Relaxed structures from a DFT study of B on Si's site next to S on O's site in SiO2 (P3221)

They can include metastable forms, forms that only their symmetry keeps from distorting, and reference structures, such as a clean host or a free molecule. Many lattices were held, and may come from another functional. Learned potentials proposed many of the starting structures, and made any amorphous part.

A supercell with the defect (1 B, 47 O, 1 S and 23 Si atoms, charge -1), relaxed in r2SCAN:
72
Lattice="0 -8.5203 -5.416 0 8.5203 -5.416 9.8384 0 -5.416" pbc="T T T"
O 7.742 0.906 -13.835
O 8.547 3.112 -13.308
O 6.244 -1.16 -13.241
Si 9.575 4.17 -12.714
Si 9.706 -4.273 -12.602
Si 7.123 0.072 -12.645
O 8.764 -3.105 -12.012
O 8.7 5.313 -11.959
O 6.14 1.007 -11.763
O 8.221 -0.57 -11.621
O 3.199 -0.597 -11.491
O 5.753 3.607 -11.497
Si 8.678 -1.936 -10.897
Si 3.754 -1.967 -10.847
Si 6.227 2.256 -10.752
Si 8.687 6.459 -10.83
O 2.906 2.513 -10.29
O 5.188 -1.692 -10.169
O 7.72 2.495 -10.185
O 7.702 -5.883 -10.075
O 2.776 -2.534 -9.694
O 7.652 -2.388 -9.73
O 7.685 6.041 -9.63
O 5.293 1.891 -9.487
S 0.328 1.34 -9.387
Si 1.324 -2.318 -9.028
Si 6.214 -2.201 -9.029
Si 3.764 2.049 -9
Si 8.713 2.004 -9.007
Si 6.219 6.253 -8.996
B 8.363 -6.41 -8.91
O 0.809 -3.699 -8.375
O 5.71 -3.591 -8.38
O 3.273 0.645 -8.366
O 8.215 0.597 -8.397
O 5.712 4.846 -8.386
O 3.889 -5.431 -7.898
O 1.437 -1.221 -7.851
O 6.291 -1.091 -7.857
O 8.758 3.103 -7.82
O 3.749 3.169 -7.828
Si 4.807 -4.288 -7.231
Si 2.34 -0.036 -7.231
Si 7.284 0.008 -7.21
Si 4.769 4.259 -7.209
O 1.494 -7.232 -6.754
O 3.868 5.449 -6.598
O 3.836 -3.195 -6.55
O 1.406 1.015 -6.463
O 6.428 1.19 -6.548
O 0.755 3.548 -6.188
O 3.32 -0.672 -6.109
O 8.21 -0.683 -6.091
O 5.713 3.647 -6.058
O 0.812 -4.843 -6.01
Si 1.384 -6.254 -5.443
Si 3.761 -2.049 -5.413
Si 1.31 2.243 -5.435
Si 6.317 2.303 -5.371
O 5.212 -1.809 -4.756
O 0.287 -1.707 -4.804
O 2.762 2.546 -4.788
O 0.317 6.653 -4.784
O 2.717 -2.515 -4.267
O 5.225 1.746 -4.316
O 0.336 1.802 -4.224
Si 3.786 1.99 -3.664
Si 1.252 -2.256 -3.628
O 3.296 0.569 -3.061
O 0.666 -3.616 -3.001
O 1.365 -1.121 -2.476
Si 2.33 0.029 -1.877

A supercell with the defect (1 B, 47 O, 1 S and 23 Si atoms, charge -1), relaxed in HSE06:
72
Lattice="0 -8.5203 -5.416 0 8.5203 -5.416 9.8384 0 -5.416" pbc="T T T"
O 7.748 0.92 -13.82
O 6.256 -1.151 -13.252
O 8.569 3.118 -13.323
Si 9.588 4.169 -12.716
Si 9.707 -4.274 -12.601
Si 7.13 0.073 -12.645
O 8.77 -3.108 -12.006
O 8.711 5.299 -11.952
O 6.147 0.995 -11.755
O 8.224 -0.578 -11.629
O 3.204 -0.611 -11.501
O 5.756 3.592 -11.508
Si 8.672 -1.939 -10.899
Si 3.751 -1.974 -10.843
Si 6.221 2.248 -10.754
Si 8.683 6.448 -10.833
O 2.883 2.522 -10.274
O 5.17 -1.69 -10.15
O 7.705 2.491 -10.176
O 7.7 -5.888 -10.069
O 2.76 -2.535 -9.704
O 7.634 -2.389 -9.747
O 7.665 6.038 -9.649
O 5.275 1.89 -9.501
S 0.31 1.327 -9.392
Si 1.319 -2.316 -9.025
Si 6.211 -2.195 -9.028
Si 8.709 2.012 -9.009
Si 3.756 2.057 -8.998
Si 6.212 6.259 -8.999
B 8.373 -6.408 -8.911
O 0.818 -3.691 -8.358
O 5.717 -3.578 -8.368
O 8.224 0.61 -8.387
O 3.266 0.66 -8.361
O 5.713 4.859 -8.378
O 3.898 -5.42 -7.911
O 1.439 -1.212 -7.86
O 6.305 -1.082 -7.867
O 8.76 3.117 -7.834
O 3.759 3.177 -7.832
Si 4.814 -4.288 -7.231
Si 2.34 -0.033 -7.234
Si 7.297 0.008 -7.21
Si 4.78 4.257 -7.206
O 1.502 -7.242 -6.74
O 3.883 5.437 -6.581
O 3.847 -3.203 -6.541
O 1.41 1.009 -6.456
O 6.441 1.177 -6.534
O 0.766 3.54 -6.197
O 3.321 -0.681 -6.126
O 8.221 -0.699 -6.105
O 5.726 3.633 -6.07
O 0.799 -4.86 -6.012
Si 1.374 -6.262 -5.438
Si 3.755 -2.051 -5.417
Si 1.31 2.24 -5.436
Si 6.322 2.296 -5.37
O 0.268 -1.705 -4.79
O 2.753 2.541 -4.78
O 0.3 6.646 -4.768
O 5.193 -1.804 -4.743
O 2.7 -2.51 -4.285
O 5.218 1.748 -4.327
O 0.324 1.81 -4.235
Si 3.787 1.995 -3.665
Si 1.248 -2.249 -3.629
O 0.677 -3.605 -2.991
O 3.304 0.582 -3.05
O 1.376 -1.111 -2.487
Si 2.339 0.029 -1.876

A supercell with the defect (1 B, 47 O, 1 S and 23 Si atoms, charge -1), relaxed in PBEsol:
72
Lattice="0 -8.5203 -5.416 0 8.5203 -5.416 9.8384 0 -5.416" pbc="T T T"
O 7.756 0.88 -13.866
O 8.537 3.089 -13.299
O 6.239 -1.173 -13.226
Si 7.126 0.074 -12.651
Si 9.566 4.166 -12.719
Si 9.695 -4.274 -12.601
O 8.747 -3.092 -12.027
O 8.68 5.328 -11.989
O 6.127 1.025 -11.789
O 8.224 -0.545 -11.604
O 3.196 -0.579 -11.473
O 5.748 3.633 -11.477
Si 8.684 -1.927 -10.895
Si 3.758 -1.963 -10.845
Si 6.229 2.264 -10.755
Si 8.69 6.463 -10.838
O 2.921 2.525 -10.305
O 5.208 -1.681 -10.185
O 7.735 2.506 -10.2
O 7.738 -5.89 -10.094
O 2.795 -2.545 -9.675
O 7.673 -2.396 -9.71
O 7.704 6.026 -9.621
O 5.308 1.877 -9.475
S 0.351 1.342 -9.354
Si 1.324 -2.326 -9.031
Si 6.218 -2.209 -9.028
Si 3.766 2.042 -9.001
Si 8.711 2 -9.004
Si 6.225 6.247 -9
B 8.386 -6.427 -8.919
O 0.8 -3.721 -8.394
O 5.709 -3.614 -8.4
O 3.269 0.624 -8.384
O 8.206 0.577 -8.415
O 5.709 4.828 -8.404
O 3.867 -5.44 -7.878
O 1.411 -1.232 -7.837
O 6.272 -1.107 -7.836
O 8.734 3.091 -7.799
O 3.739 3.153 -7.81
Si 4.797 -4.285 -7.23
Si 2.321 -0.031 -7.235
Si 7.272 0.009 -7.209
Si 4.767 4.257 -7.207
O 1.472 -7.222 -6.761
O 3.82 -3.174 -6.57
O 6.404 1.202 -6.564
O 3.854 5.457 -6.613
O 1.376 1.029 -6.476
O 0.747 3.576 -6.165
O 8.21 -0.658 -6.072
O 3.307 -0.645 -6.092
O 0.807 -4.825 -5.994
O 5.719 3.669 -6.039
Si 1.383 -6.248 -5.435
Si 3.764 -2.035 -5.413
Si 1.31 2.254 -5.429
Si 6.329 2.309 -5.367
O 5.231 -1.792 -4.773
O 0.309 -1.697 -4.82
O 2.779 2.555 -4.804
O 0.336 6.66 -4.809
O 5.246 1.743 -4.293
O 2.738 -2.522 -4.249
O 0.352 1.799 -4.199
Si 3.788 1.986 -3.661
Si 1.258 -2.263 -3.627
O 3.29 0.553 -3.072
O 0.668 -3.64 -3.021
O 1.348 -1.134 -2.456
Si 2.32 0.03 -1.873

A supercell with the defect (1 B, 47 O, 1 S and 23 Si atoms, charge -1), relaxed in RPBE:
72
Lattice="0 -8.5203 -5.416 0 8.5203 -5.416 9.8384 0 -5.416" pbc="T T T"
O 7.757 0.855 -13.89
O 8.534 3.073 -13.283
O 6.233 -1.187 -13.21
Si 7.123 0.074 -12.655
Si 9.562 4.167 -12.718
Si 9.687 -4.271 -12.603
O 8.733 -3.079 -12.041
O 8.665 5.343 -12.007
O 6.114 1.043 -11.812
O 8.228 -0.523 -11.59
O 3.19 -0.563 -11.455
O 5.747 3.657 -11.464
Si 8.691 -1.918 -10.894
Si 3.761 -1.958 -10.845
Si 6.23 2.272 -10.758
Si 8.695 6.469 -10.838
O 2.927 2.533 -10.308
O 5.224 -1.676 -10.201
O 7.745 2.513 -10.209
O 7.746 -5.875 -10.103
O 2.814 -2.556 -9.661
O 7.692 -2.399 -9.696
O 7.724 6.013 -9.606
O 5.318 1.866 -9.472
S 0.35 1.33 -9.374
Si 1.331 -2.334 -9.032
Si 6.222 -2.213 -9.029
Si 3.768 2.033 -9.001
Si 8.711 1.994 -9.002
Si 6.234 6.238 -8.998
B 8.393 -6.436 -8.927
O 0.799 -3.739 -8.408
O 5.709 -3.63 -8.415
O 3.276 0.602 -8.393
O 8.202 0.562 -8.421
O 5.706 4.812 -8.414
O 3.854 -5.447 -7.863
O 1.403 -1.244 -7.824
O 6.255 -1.115 -7.824
O 3.726 3.142 -7.799
O 8.718 3.085 -7.789
Si 4.791 -4.281 -7.231
Si 2.318 -0.033 -7.231
Si 7.261 0.01 -7.204
Si 4.755 4.259 -7.207
O 1.459 -7.213 -6.777
O 3.808 -3.157 -6.585
O 6.383 1.213 -6.575
O 3.832 5.468 -6.63
O 1.363 1.04 -6.491
O 3.308 -0.624 -6.071
O 8.202 -0.641 -6.053
O 0.747 3.598 -6.146
O 0.807 -4.804 -5.986
O 5.711 3.691 -6.023
Si 1.383 -6.239 -5.441
Si 3.773 -2.027 -5.41
Si 1.31 2.26 -5.427
Si 6.326 2.319 -5.366
O 5.254 -1.784 -4.785
O 0.329 -1.692 -4.831
O 2.788 2.561 -4.809
O 0.355 6.662 -4.825
O 5.255 1.736 -4.281
O 2.759 -2.531 -4.232
O 0.36 1.786 -4.191
Si 3.789 1.98 -3.656
Si 1.265 -2.272 -3.626
O 3.291 0.535 -3.077
O 0.673 -3.66 -3.034
O 1.333 -1.145 -2.442
Si 2.311 0.028 -1.87
